Relaxed point defects in SmLuO3 (Pnma)

Each is one defect in a periodic cell, named by the atoms that it adds and removes. Nearby atoms may have rearranged, and its site needn't be the most stable one. Unless it was free, the lattice is the bulk crystal's, which may come from another functional.

One O vacancy (Lu16O47Sm16, charge +2), loosely relaxed in r2SCAN:
79
Lattice="0 0 11.3223 -5.9368 -8.2816 5.6612 5.9368 -8.2816 5.6612" pbc="T T T"
Sm -0.312 -2.189 2.966
O 1.1 -3.757 3.837
O -1.783 -3.451 4.561
O -0.346 -6.247 4.899
Lu 5.865 -8.31 5.701
Sm -2.62 -6.4 5.697
Sm 3.249 -6.115 5.656
Lu -0.023 -4.177 5.672
O 0.381 -2.054 6.356
O -4.08 -7.875 6.707
O 1.802 -7.615 6.708
O 1.928 -4.557 6.699
O 4.708 -7.487 7.331
O -1.12 -4.977 7.358
O -1.086 -7.913 7.471
O -2.603 -10.435 7.751
O 3.394 -10.254 7.829
Lu -2.766 -4.244 8.318
Sm 0.373 -6.412 8.403
Lu 2.918 -12.365 8.536
Lu -2.991 -8.321 8.549
Lu 3.016 -8.196 8.455
Sm -0.275 -1.891 8.522
Sm -0.34 -10.2 8.621
O -3.419 -6.201 9.219
O 2.595 -6.124 9.276
O 1.084 -8.634 9.479
O 1.162 -11.667 9.605
O -4.768 -9.006 9.589
O 1.207 -3.324 9.625
O -1.91 -12.097 10.32
O -1.814 -9.009 10.264
O 4.081 -8.633 10.302
O -1.96 -3.745 10.27
O -0.431 -6.215 10.564
O -0.392 -14.493 10.651
Sm -3.323 -10.522 11.203
Sm 2.642 -10.201 11.187
Lu 0.052 -12.404 11.322
Lu -5.856 -8.229 11.288
Lu -0.051 -8.248 11.33
Sm -2.685 -5.955 11.331
Lu 0.042 -4.131 11.277
Sm 3.312 -6.407 11.434
O 0.382 -10.334 11.998
O 0.339 -2.089 12.107
O 1.921 -7.954 12.304
O 1.804 -13.155 12.436
O -4.137 -7.435 12.401
O 1.778 -4.903 12.382
O 4.835 -7.908 13.144
O -1.175 -4.659 13.064
O 3.396 -10.475 13.329
O -0.953 -7.877 13.283
O -0.88 -12.613 13.366
O -2.705 -10.246 13.379
Sm 0.318 -14.462 13.969
Sm -0.506 -10.269 14.06
Lu -2.975 -8.173 14.078
Sm 0.305 -6.091 14.054
Lu 2.97 -4.2 14.087
Lu -2.975 -12.366 14.237
Lu 2.895 -8.449 14.193
O 2.543 -6.368 14.856
O -3.381 -6.12 14.886
O -4.871 -8.611 15.152
O 1.224 -9.377 15.33
O -1.72 -11.558 15.889
O 4.159 -9.016 15.878
O -1.959 -8.611 15.99
O -0.322 -14.388 16.172
Sm -3.327 -10.186 16.91
Lu 0.044 -8.362 16.945
Sm 2.697 -10.433 17.031
Lu -0.158 -12.392 17.128
O 1.906 -12.637 17.849
O 0.38 -10.362 17.815
O -1.186 -13.214 18.713
Sm 0.265 -14.677 19.832

One O vacancy (Lu16O47Sm16), loosely relaxed in r2SCAN:
79
Lattice="0 0 11.3223 -5.9368 -8.2816 5.6612 5.9368 -8.2816 5.6612" pbc="T T T"
Sm -0.341 -2.088 2.94
O 1.15 -3.554 3.909
O -1.83 -3.565 4.61
O -0.37 -6.218 4.882
Lu -5.921 -8.267 5.661
Lu -0.001 -4.146 5.675
Lu 0.001 -0.007 5.659
Sm -2.617 -6.202 5.77
Sm 3.319 -6.222 5.772
O 0.384 -2.077 6.439
O -4.1 -7.673 6.723
O 1.841 -7.718 6.719
O 1.805 -4.779 6.748
O -1.137 -7.697 7.412
O 4.777 -7.68 7.402
O -1.157 -4.748 7.441
O -2.594 -10.353 7.705
O 3.346 -10.353 7.774
Sm 0.341 -6.232 8.378
Lu 2.963 -12.428 8.504
Lu -2.972 -8.283 8.484
Lu 2.976 -8.272 8.509
Lu 2.965 -4.147 8.485
Sm -0.346 -10.338 8.604
Sm -0.343 -2.052 8.609
O -3.345 -6.208 9.257
O 2.588 -6.209 9.278
O 1.141 -11.806 9.563
O -4.788 -8.9 9.564
O 1.132 -8.862 9.56
O 1.159 -3.512 9.571
O -1.813 -11.809 10.228
O -1.827 -8.881 10.245
O -1.828 -3.52 10.25
O 4.108 -8.886 10.265
O -0.371 -14.486 10.537
O -0.385 -6.201 10.54
Sm -3.308 -10.355 11.197
Sm 2.616 -10.363 11.208
Lu -0.002 -12.42 11.32
Lu -0.01 -8.276 11.328
Lu 0 -4.135 11.31
Sm -2.634 -6.195 11.428
Sm 3.318 -6.22 11.444
O 0.365 -10.347 12.103
O 0.373 -2.063 12.097
O 1.835 -13.001 12.385
O -4.119 -7.671 12.393
O 1.81 -7.67 12.4
O 1.821 -4.74 12.391
O -1.184 -13.051 13.037
O 4.785 -7.683 13.073
O -1.162 -7.626 13.061
O -1.142 -4.707 13.082
O -2.587 -10.352 13.365
O 3.346 -10.36 13.366
Sm 0.337 -14.476 14.048
Sm 0.342 -6.182 14.03
Lu -2.961 -8.277 14.141
Lu 2.955 -8.295 14.149
Lu 2.959 -12.414 14.159
Sm -0.353 -10.375 14.27
O -3.349 -6.215 14.933
O 2.59 -6.217 14.921
O -4.782 -8.877 15.222
O 1.158 -8.948 15.232
O -1.793 -11.803 15.882
O -1.816 -8.887 15.899
O 4.141 -8.871 15.885
O -0.378 -14.499 16.211
Sm -3.309 -10.351 16.854
Sm 2.667 -10.298 16.92
Lu 0.021 -12.417 16.976
Lu 0.007 -8.294 16.97
O 0.384 -10.365 17.753
O 1.81 -13.035 18.074
O -1.147 -13.028 18.703
Sm 0.341 -14.501 19.693
Lu -2.962 -12.425 19.806

One O vacancy (Lu16O47Sm16, charge -2), loosely relaxed in r2SCAN:
79
Lattice="0 0 11.3223 -5.9368 -8.2816 5.6612 5.9368 -8.2816 5.6612" pbc="T T T"
Sm -0.342 -1.902 2.902
O 1.213 -3.305 3.979
O -1.846 -3.773 4.604
O -0.342 -6.187 4.901
Lu 0.071 -4.109 5.635
Lu -0.059 -8.257 5.707
Sm 3.253 -6.413 5.683
Sm -2.592 -6.014 5.78
O 0.402 -2.065 6.435
O -4.14 -7.509 6.73
O 1.832 -7.846 6.775
O 1.79 -4.858 6.758
O -1.198 -7.424 7.365
O 4.846 -8.042 7.495
O -1.096 -4.471 7.492
O -2.567 -10.229 7.727
O 3.324 -10.47 7.837
Lu -2.93 -8.187 8.434
Sm 0.367 -6.002 8.392
Sm -0.286 -10.576 8.516
Lu -2.995 -12.315 8.56
Lu 2.935 -8.329 8.592
Sm -0.355 -2.297 8.575
O 2.609 -6.304 9.319
O -3.381 -6.086 9.256
O 1.086 -12.085 9.518
O -4.84 -8.652 9.513
O 1.124 -3.797 9.49
O 1.168 -9.106 9.603
O -1.771 -3.373 10.218
O -1.763 -11.645 10.252
O 4.154 -9.055 10.269
O -1.932 -8.608 10.332
O -0.362 -14.508 10.504
O -0.383 -6.208 10.539
Sm 2.603 -10.562 11.197
Sm -3.296 -10.193 11.264
Lu 0.053 -8.281 11.265
Lu -0.063 -4.156 11.333
Lu -0.084 -12.461 11.44
Lu 5.88 -8.285 11.368
Sm -2.629 -6.367 11.397
Sm 3.347 -5.987 11.472
O 0.381 -10.331 12.055
O 0.366 -2.077 12.066
O 1.962 -12.728 12.243
O -4.047 -7.899 12.368
O 1.771 -7.522 12.397
O 1.808 -4.535 12.431
O -1.383 -13.552 12.8
O 4.754 -7.467 13.028
O -1.204 -4.947 12.997
O -1.099 -7.859 13.12
O 3.327 -10.252 13.349
O -2.516 -10.469 13.396
Sm 0.352 -6.338 14.045
Sm 0.29 -14.644 14.101
Lu -2.776 -12.532 14.097
Lu 3.013 -8.226 14.065
Lu -2.931 -4.242 14.092
Sm -0.227 -10.143 14.221
Lu -2.987 -8.362 14.226
Lu 2.735 -12.269 14.277
O 2.608 -6.087 14.834
O -3.337 -6.323 14.932
O 1.13 -8.545 15.199
O -4.744 -9.12 15.277
O -1.776 -9.052 15.916
O 4.059 -8.625 15.931
O -2.014 -12.127 16.122
O -0.381 -14.526 16.259
Lu 0.124 -12.378 16.762
Sm -3.331 -10.507 16.894
Lu -5.871 -8.269 16.936
Sm 2.68 -10.134 16.968
O 0.386 -10.332 17.692
O 1.776 -13.165 18.048
O -1.075 -12.757 18.786
Sm 0.327 -14.305 19.691

One O vacancy (Lu16O47Sm16, charge -4), loosely relaxed in r2SCAN:
79
Lattice="0 0 11.3223 -5.9368 -8.2816 5.6612 5.9368 -8.2816 5.6612" pbc="T T T"
Sm -0.345 -1.886 2.88
O 1.198 -3.292 3.971
O -1.877 -3.775 4.69
O -0.34 -6.165 4.915
Lu 0.072 -4.099 5.64
Lu -0.045 -8.265 5.697
Sm 3.256 -6.38 5.664
Sm -2.579 -6 5.911
O 0.432 -2.052 6.44
O -4.08 -7.638 6.634
O 1.864 -7.831 6.765
O 1.807 -4.839 6.758
O -1.132 -7.483 7.362
O 4.893 -8.069 7.523
O -1.038 -4.471 7.493
O -2.584 -10.31 7.628
O 3.331 -10.484 7.887
Lu -2.901 -8.274 8.376
Sm 0.365 -6.013 8.389
Lu -3.015 -12.315 8.531
Sm -0.322 -10.522 8.599
Lu 2.958 -8.307 8.594
Sm -0.368 -2.318 8.566
O -3.189 -6.189 8.886
O 2.596 -6.295 9.339
O -4.791 -8.648 9.513
O 1.156 -3.767 9.527
O 1.062 -12.021 9.602
O 1.191 -9.051 9.619
O -1.752 -8.928 10.101
O -1.762 -3.401 10.22
O -1.827 -11.766 10.291
O 4.177 -9.053 10.27
O -0.447 -6.182 10.501
O -0.368 -14.506 10.583
Sm 2.561 -10.525 11.192
Sm -2.868 -6.018 11.178
Sm -3.277 -10.206 11.256
Lu -0.032 -8.222 11.258
Lu -0.067 -4.176 11.344
Lu 5.907 -8.279 11.375
Lu -0.106 -12.435 11.517
Sm 3.365 -5.999 11.496
O 0.342 -10.297 12.031
O 0.366 -2.091 12.041
O -3.958 -7.869 12.245
O 1.912 -12.736 12.287
O 1.784 -7.561 12.37
O 1.736 -4.649 12.479
O -1.382 -13.594 12.846
O 4.764 -7.49 13.04
O -1.226 -4.902 13.029
O -1.022 -7.917 13.194
O 3.384 -10.255 13.299
O -2.549 -10.46 13.399
Sm 0.37 -6.32 14.042
Sm 0.396 -14.607 14.123
Lu -2.748 -12.538 14.115
Lu 2.993 -8.27 14.061
Sm -0.259 -10.06 14.215
Lu -2.988 -8.268 14.165
Lu -2.938 -4.27 14.179
Lu 2.612 -12.217 14.354
O 2.631 -6.099 14.813
O -3.349 -6.314 15.034
O -4.767 -9.077 15.207
O 1.11 -8.454 15.188
O -1.784 -9.028 15.887
O 4.051 -8.636 15.928
O -2.018 -12.136 16.142
O -0.4 -14.552 16.26
Lu 0.181 -12.376 16.762
Sm -3.341 -10.473 16.8
Lu -5.872 -8.273 16.929
Sm 2.667 -10.144 16.988
O 0.405 -10.307 17.759
O 1.651 -13.18 18.288
O -1.133 -12.791 18.807
Sm 0.256 -14.278 19.757

One O vacancy (Lu16O47Sm16, charge -3, atomic moments summing to 0.6 μB), loosely relaxed in r2SCAN:
79
Lattice="0 0 11.3223 -5.9368 -8.2816 5.6612 5.9368 -8.2816 5.6612" pbc="T T T"
Sm -0.342 -1.91 2.922
O 1.236 -3.284 4
O -1.773 -3.713 4.526
O -0.317 -6.181 4.901
Lu 0.084 -4.111 5.634
Lu -0.051 -8.278 5.716
Sm 3.261 -6.374 5.696
Sm -2.567 -6.075 5.738
O 0.405 -2.053 6.437
O -4.133 -7.522 6.719
O 1.824 -7.781 6.785
O 1.83 -4.803 6.769
O -1.188 -7.426 7.377
O 4.861 -8.037 7.491
O -1.065 -4.463 7.485
O -2.6 -10.243 7.736
O 3.342 -10.453 7.82
Lu -2.931 -8.184 8.434
Sm 0.404 -6.001 8.377
Lu -3.005 -12.334 8.554
Sm -0.319 -10.561 8.591
Lu 2.942 -8.327 8.566
Sm -0.354 -2.302 8.573
O -3.379 -6.099 9.236
O 2.629 -6.308 9.318
O 1.09 -12.091 9.485
O -4.845 -8.637 9.519
O 1.119 -3.79 9.499
O 1.171 -9.063 9.564
O -1.786 -3.388 10.209
O -1.787 -11.722 10.282
O 4.161 -9.022 10.262
O -1.918 -8.675 10.301
O -0.346 -14.525 10.488
O -0.387 -6.212 10.513
Sm 2.621 -10.56 11.177
Sm -3.281 -10.234 11.277
Lu 0.045 -8.287 11.251
Lu -0.064 -4.162 11.329
Lu -0.039 -12.494 11.449
Lu 5.888 -8.278 11.38
Sm -2.644 -6.332 11.398
Sm 3.313 -6.041 11.497
O 0.382 -10.37 11.877
O 2.062 -12.722 12.148
O 0.379 -2.089 12.076
O -4.05 -7.867 12.367
O 1.759 -7.592 12.416
O 1.674 -4.699 12.555
O -1.362 -13.551 12.821
O 4.758 -7.483 13.048
O -1.241 -4.96 12.962
O -1.123 -7.821 13.08
O 3.326 -10.253 13.342
O -2.505 -10.451 13.417
Sm 0.358 -6.325 14.015
Sm -0.132 -10.131 14.132
Lu 3.018 -8.232 14.094
Lu -2.938 -4.219 14.066
Sm 0.269 -14.651 14.152
Lu -2.718 -12.509 14.163
Lu 2.743 -12.29 14.232
Lu -2.961 -8.361 14.21
O -3.325 -6.306 14.901
O 2.615 -6.107 14.851
O 1.156 -8.563 15.241
O -4.749 -9.109 15.262
O 4.058 -8.649 15.949
O -1.851 -8.939 15.995
O -0.4 -14.506 16.294
O -2.196 -12.221 16.292
Lu 0.008 -12.292 16.75
Sm -3.341 -10.437 16.888
Lu -5.878 -8.267 16.933
Sm 2.652 -10.162 16.951
O 0.389 -10.31 17.795
O 1.772 -13.116 18.009
O -1.098 -12.758 18.817
Sm 0.34 -14.287 19.663

One O vacancy (Lu16O47Sm16, charge -1, atomic moments summing to 0.5 μB), loosely relaxed in r2SCAN:
79
Lattice="0 0 11.3223 -5.9368 -8.2816 5.6612 5.9368 -8.2816 5.6612" pbc="T T T"
Sm -0.331 -1.896 2.903
O 1.203 -3.312 3.973
O -1.873 -3.775 4.627
O -0.359 -6.195 4.896
Lu 0.059 -4.116 5.63
Lu -0.049 -8.259 5.693
Sm 3.291 -6.389 5.721
Sm -2.606 -6.025 5.773
O 0.394 -2.068 6.431
O 1.863 -7.875 6.733
O -4.143 -7.511 6.736
O 1.773 -4.881 6.755
O -1.19 -7.452 7.359
O 4.841 -7.984 7.486
O -1.112 -4.481 7.496
O -2.572 -10.24 7.722
O 3.341 -10.462 7.818
Lu -2.928 -8.197 8.431
Sm 0.329 -6.023 8.402
Sm -0.298 -10.551 8.516
Lu -2.999 -12.329 8.558
Lu 2.93 -8.332 8.585
Sm -0.346 -2.265 8.576
O 2.584 -6.302 9.293
O -3.358 -6.097 9.251
O 1.083 -12.074 9.496
O -4.842 -8.642 9.506
O 1.106 -3.785 9.492
O 1.167 -9.102 9.603
O -1.77 -11.643 10.237
O -1.769 -3.372 10.228
O 4.149 -9.043 10.265
O -1.921 -8.62 10.324
O -0.367 -14.498 10.524
O -0.38 -6.21 10.556
Sm 2.612 -10.54 11.219
Sm -3.299 -10.19 11.254
Lu 0.056 -8.287 11.273
Lu -0.058 -4.153 11.346
Lu -0.07 -12.447 11.38
Lu 5.88 -8.281 11.367
Sm -2.624 -6.375 11.401
Sm 3.338 -6.009 11.441
O 0.372 -10.346 12.069
O 0.374 -2.072 12.071
O 1.931 -12.748 12.287
O -4.045 -7.906 12.363
O 1.783 -7.526 12.393
O 1.84 -4.536 12.402
O -1.322 -13.408 12.872
O 4.753 -7.469 13.028
O -1.196 -4.95 13.008
O -1.092 -7.883 13.133
O -2.533 -10.464 13.399
O 3.33 -10.253 13.375
Sm 0.307 -14.634 14.093
Lu -2.875 -12.517 14.09
Lu 3.011 -8.214 14.078
Sm 0.349 -6.346 14.05
Lu -2.925 -4.237 14.097
Sm -0.272 -10.158 14.227
Lu -2.995 -8.353 14.226
Lu 2.806 -12.295 14.263
O -3.347 -6.317 14.933
O 2.6 -6.097 14.878
O 1.103 -8.595 15.163
O -4.742 -9.113 15.279
O -1.779 -9.047 15.913
O 4.058 -8.624 15.941
O -1.956 -12.104 16.041
O -0.379 -14.516 16.25
Lu 0.123 -12.398 16.832
Sm -3.314 -10.513 16.891
Lu -5.867 -8.272 16.938
Sm 2.692 -10.143 16.97
O 0.391 -10.346 17.685
O 1.785 -13.175 18.056
O -1.076 -12.764 18.774
Sm 0.327 -14.315 19.702

One O vacancy (Lu16O47Sm16, charge +1, atomic moments summing to 0.4 μB), loosely relaxed in r2SCAN:
79
Lattice="0 0 11.3223 -5.9368 -8.2816 5.6612 5.9368 -8.2816 5.6612" pbc="T T T"
Sm -0.322 -2.195 2.958
O 1.094 -3.759 3.844
O -1.786 -3.422 4.57
O -0.37 -6.222 4.919
Lu 5.869 -8.299 5.694
Sm -2.633 -6.383 5.724
Sm 3.281 -6.074 5.707
Lu -0.047 -4.158 5.694
O 0.376 -2.058 6.384
O -4.085 -7.874 6.712
O 1.787 -7.56 6.728
O 1.894 -4.54 6.695
O 4.71 -7.484 7.329
O -1.164 -4.942 7.383
O -1.089 -7.9 7.493
O -2.596 -10.431 7.737
O 3.376 -10.263 7.771
Lu 3.002 -8.212 8.435
Sm 0.344 -6.383 8.422
Lu -2.864 -4.214 8.376
Lu 2.928 -12.36 8.535
Sm -0.298 -1.907 8.545
Sm -0.336 -10.206 8.588
Lu -3 -8.33 8.552
O -3.397 -6.246 9.232
O 2.587 -6.129 9.266
O 1.092 -8.66 9.491
O 1.169 -11.653 9.595
O -4.75 -9.05 9.607
O 1.183 -3.341 9.625
O -1.9 -12.065 10.295
O -1.799 -9.017 10.258
O 4.097 -8.672 10.264
O -1.934 -3.765 10.29
O -0.381 -14.498 10.595
O -0.411 -6.223 10.59
Sm -3.318 -10.514 11.216
Sm 2.638 -10.192 11.206
Lu 0.051 -12.41 11.291
Lu -5.857 -8.255 11.282
Lu 0.041 -4.133 11.293
Lu -0.047 -8.268 11.35
Sm 3.322 -6.382 11.414
Sm -2.666 -5.995 11.351
O 0.386 -10.354 12.037
O 0.356 -2.085 12.105
O 1.942 -7.95 12.289
O 1.783 -13.162 12.424
O -4.118 -7.49 12.396
O 1.785 -4.902 12.385
O 4.851 -7.892 13.133
O -1.144 -4.63 13.1
O -1.029 -12.732 13.213
O -0.978 -7.79 13.245
O 3.373 -10.454 13.358
O -2.647 -10.259 13.388
Sm 0.307 -14.422 13.989
Sm -0.425 -10.362 14.132
Lu -2.942 -8.198 14.092
Sm 0.319 -6.083 14.087
Lu 2.984 -4.202 14.083
Lu -2.999 -12.362 14.221
Lu 2.918 -8.388 14.194
O 2.575 -6.324 14.882
O -3.357 -6.125 14.896
O -4.85 -8.644 15.161
O 1.203 -9.176 15.303
O -1.744 -11.611 15.877
O 4.161 -9.034 15.874
O -1.944 -8.626 16.005
O -0.343 -14.442 16.184
Sm -3.322 -10.198 16.901
Sm 2.662 -10.458 16.959
Lu 0.043 -8.317 16.952
Lu -0.101 -12.41 17.059
O 0.378 -10.358 17.763
O 1.891 -12.726 17.937
O -1.18 -13.203 18.685
Sm 0.307 -14.649 19.774

One Sm vacancy (Lu16O48Sm15, charge -3), relaxed in r2SCAN:
79
Lattice="0 0 11.3223 -5.9368 -8.2816 5.6612 5.9368 -8.2816 5.6612" pbc="T T T"
Sm -0.359 -2.148 2.978
O 1.161 -3.623 3.931
O -1.773 -3.554 4.528
O -0.386 -6.214 4.894
Lu -0.001 -8.293 5.701
Sm -2.599 -6.208 5.731
Lu 0 -4.135 5.708
Sm 3.328 -6.21 5.889
O 0.391 -2.088 6.444
O -3.894 -7.925 6.466
O 1.717 -7.625 6.836
O 1.707 -4.813 6.85
O 4.545 -7.728 7.189
O -1.166 -7.699 7.435
O -1.169 -4.732 7.437
O 3.327 -10.38 7.721
O -2.615 -10.339 7.723
Sm 0.314 -6.218 8.38
Lu -2.935 -12.415 8.509
Lu 2.981 -8.287 8.508
Lu -3.087 -8.211 8.475
Sm -0.378 -10.361 8.599
Sm -0.378 -2.057 8.603
O -3.201 -6.212 9.269
O 2.57 -6.214 9.309
O 1.13 -11.831 9.525
O -4.729 -9.065 9.621
O 1.15 -8.927 9.6
O 1.156 -3.487 9.608
O -1.756 -11.71 10.191
O 4.155 -8.959 10.217
O -1.838 -8.8 10.244
O -1.832 -3.611 10.237
O -0.361 -14.492 10.469
O -0.3 -6.209 10.611
Sm 2.61 -10.461 11.231
Sm -3.286 -10.314 11.193
Lu 0.019 -8.304 11.333
Lu 0.016 -4.117 11.334
Lu 0.007 -16.494 11.357
Lu 0.007 -12.489 11.354
Sm -2.571 -6.217 11.393
Sm 3.284 -6.202 11.43
O 2.039 -12.776 12.131
O 0.364 -10.363 12.124
O 0.36 -2.056 12.127
O -4.062 -7.707 12.334
O 1.83 -7.683 12.421
O 1.826 -4.73 12.428
O -1.395 -12.97 12.846
O 4.851 -7.804 13.138
O -1.11 -7.696 13.109
O -1.111 -4.727 13.11
O 3.323 -10.362 13.383
O -2.609 -10.327 13.381
Lu 2.851 -12.493 14.137
Lu -2.994 -8.284 14.132
Sm 0.386 -6.211 14.066
Lu -2.959 -12.419 14.169
Lu 2.999 -8.286 14.166
Sm -0.36 -10.282 14.298
O -3.354 -6.214 14.89
O 2.645 -6.211 14.927
O -4.81 -8.87 15.189
O 1.155 -8.799 15.242
O 1.21 -11.64 15.283
O -1.774 -8.882 15.847
O -1.783 -11.759 15.882
O 4.174 -8.985 15.855
O -0.451 -14.495 16.56
Lu 0.015 -16.536 16.918
Lu 0.019 -12.454 16.916
Sm 2.652 -10.386 16.856
Sm -3.329 -10.252 16.893
O 0.391 -10.341 17.763
O 1.871 -13.01 17.999
O -1.088 -12.906 18.797
Sm 0.333 -14.495 19.613
Lu 2.943 -12.425 19.792

One Sm vacancy (Lu16O48Sm15, charge -2, atomic moments summing to 0.9 μB), loosely relaxed in r2SCAN:
79
Lattice="0 0 11.3223 -5.9368 -8.2816 5.6612 5.9368 -8.2816 5.6612" pbc="T T T"
Sm -0.331 -2.143 2.977
O 1.169 -3.617 3.914
O -1.758 -3.494 4.51
O -0.398 -6.216 4.854
Lu -0.012 -8.288 5.669
Sm -2.609 -6.204 5.739
Lu -0.01 -4.142 5.682
Sm 3.293 -6.212 5.787
O 0.384 -2.109 6.435
O -3.9 -7.907 6.479
O 1.752 -7.654 6.755
O 1.734 -4.801 6.781
O 4.589 -7.619 7.216
O -1.178 -7.693 7.399
O -1.184 -4.754 7.402
O 3.359 -10.346 7.692
O -2.645 -10.331 7.751
Sm 0.277 -6.227 8.374
Lu -2.923 -12.407 8.502
Lu 2.935 -8.321 8.462
Lu -3.09 -8.21 8.478
Lu 2.93 -4.109 8.463
Sm -0.393 -10.38 8.585
Sm -0.391 -2.029 8.591
O 2.553 -6.215 9.161
O -3.183 -6.214 9.284
O 1.201 -11.74 9.591
O -4.759 -9.025 9.637
O 1.143 -8.874 9.573
O 1.157 -3.521 9.592
O 4.109 -8.851 10.23
O -1.824 -8.826 10.221
O -1.821 -3.578 10.212
O -1.814 -11.783 10.291
O -0.347 -14.488 10.443
O -0.267 -6.205 10.62
Sm 2.605 -10.431 11.234
Sm -3.312 -10.299 11.172
Lu 0.044 -16.477 11.315
Lu 0.043 -12.5 11.307
Lu 0.001 -8.324 11.326
Lu 5.917 -8.298 11.326
Sm 3.139 -6.19 11.262
Lu -0.009 -4.09 11.324
Sm -2.569 -6.22 11.408
O 2.033 -12.787 12.142
O 0.355 -10.374 12.121
O 0.349 -2.037 12.123
O -4.036 -7.742 12.319
O 1.86 -7.708 12.386
O 1.848 -4.699 12.399
O -1.347 -13.061 12.873
O -1.11 -7.69 13.101
O -1.105 -4.713 13.11
O 5.017 -8.057 13.349
O -2.577 -10.363 13.358
O 3.295 -10.373 13.414
Sm 0.38 -6.204 14.038
Lu 2.849 -12.497 14.142
Lu -2.981 -8.295 14.137
Lu 3.009 -8.292 14.153
Sm -0.329 -10.3 14.293
O -3.375 -6.213 14.869
O 2.664 -6.211 14.85
O 1.166 -8.818 15.222
O 1.177 -11.688 15.301
O -4.74 -8.948 15.253
O -1.754 -8.957 15.823
O -1.844 -11.895 15.912
O 4.117 -8.903 15.954
Sm 2.622 -10.391 16.83
Sm -3.341 -10.285 16.891
O -0.544 -14.498 16.993
Lu -0.014 -12.414 16.99
O 0.381 -10.323 17.752
O 1.893 -12.99 17.99
O -0.918 -12.654 19.015
Sm 0.326 -14.5 19.54
Lu 2.953 -12.412 19.796

One Sm vacancy (Lu16O48Sm15, charge -4, atomic moments summing to 0.6 μB), loosely relaxed in r2SCAN:
79
Lattice="0 0 11.3223 -5.9368 -8.2816 5.6612 5.9368 -8.2816 5.6612" pbc="T T T"
Sm -0.35 -2.131 2.969
O 1.173 -3.593 3.934
O -1.758 -3.548 4.529
O -0.337 -6.211 4.896
Lu 0.008 -8.287 5.706
Lu 0.016 -4.137 5.702
Sm -2.587 -6.212 5.788
Sm 3.341 -6.221 5.89
O -3.9 -8.025 6.393
O 0.391 -2.084 6.425
O 1.732 -7.623 6.832
O 1.729 -4.819 6.835
O 4.566 -7.747 7.179
O -1.113 -7.716 7.473
O -1.104 -4.663 7.488
O 3.333 -10.392 7.703
O -2.632 -10.306 7.754
Lu -3.103 -8.048 8.441
Sm 0.356 -6.2 8.391
Lu -3.105 -4.361 8.445
Lu -2.932 -12.394 8.518
Lu 2.933 -12.427 8.495
Lu 2.99 -8.314 8.487
Sm -0.402 -10.328 8.577
Sm -0.41 -2.131 8.579
O 2.599 -6.221 9.281
O 1.119 -11.793 9.505
O -3.36 -6.203 9.532
O -4.743 -9.022 9.586
O 1.154 -8.906 9.596
O 1.144 -3.563 9.589
O -1.762 -11.668 10.197
O 4.161 -8.956 10.205
O -1.847 -8.734 10.242
O -1.836 -3.652 10.228
O -0.381 -14.493 10.446
O -0.281 -6.214 10.628
Sm -3.293 -10.239 11.161
Lu 0.01 -16.513 11.315
Lu 0.004 -12.476 11.324
Sm 2.607 -10.47 11.254
Lu 0.013 -8.307 11.325
Lu 0 -4.124 11.333
Sm 3.246 -6.189 11.398
Sm -2.551 -6.234 11.505
O 2.036 -12.68 12.06
O 0.35 -10.353 12.111
O 0.34 -2.075 12.11
O -4.049 -7.773 12.331
O 1.834 -7.677 12.419
O 1.842 -4.701 12.421
O -1.373 -12.992 12.84
O -1.097 -4.734 13.139
O 4.861 -7.836 13.153
O -1.08 -7.75 13.159
O 3.301 -10.377 13.401
O -2.6 -10.33 13.365
Lu -2.942 -12.396 14.141
Sm 0.394 -6.232 14.08
Lu -3.018 -8.298 14.171
Lu 3.01 -8.3 14.159
Sm -0.351 -10.262 14.284
O -3.433 -6.223 14.83
O 2.664 -6.204 14.914
O -4.823 -8.951 15.171
O 1.159 -8.787 15.239
O 1.202 -11.653 15.25
O 4.167 -9.015 15.848
O -1.785 -11.773 15.876
O -1.769 -8.89 15.866
O -0.478 -14.487 16.653
Sm 2.654 -10.436 16.823
Lu 0.012 -16.536 16.911
Lu 0.026 -12.441 16.905
Sm -3.336 -10.263 16.932
O 0.399 -10.337 17.743
O 1.871 -12.985 18.006
O -1.062 -12.817 18.827
Sm 0.308 -14.474 19.583
